Relaxed crystal structures

RbCo2Sb2 (I4/mmm), relaxed in r2SCAN:
{"group": "I4/mmm", "cell": {"a": 4.198, "c": 14.62}, "sites": [["Rb", "2a", 0, 0, 0], ["Co", "4d", 0, 0.5, 0.25], ["Sb", "4e", 0, 0, 0.3459]]}
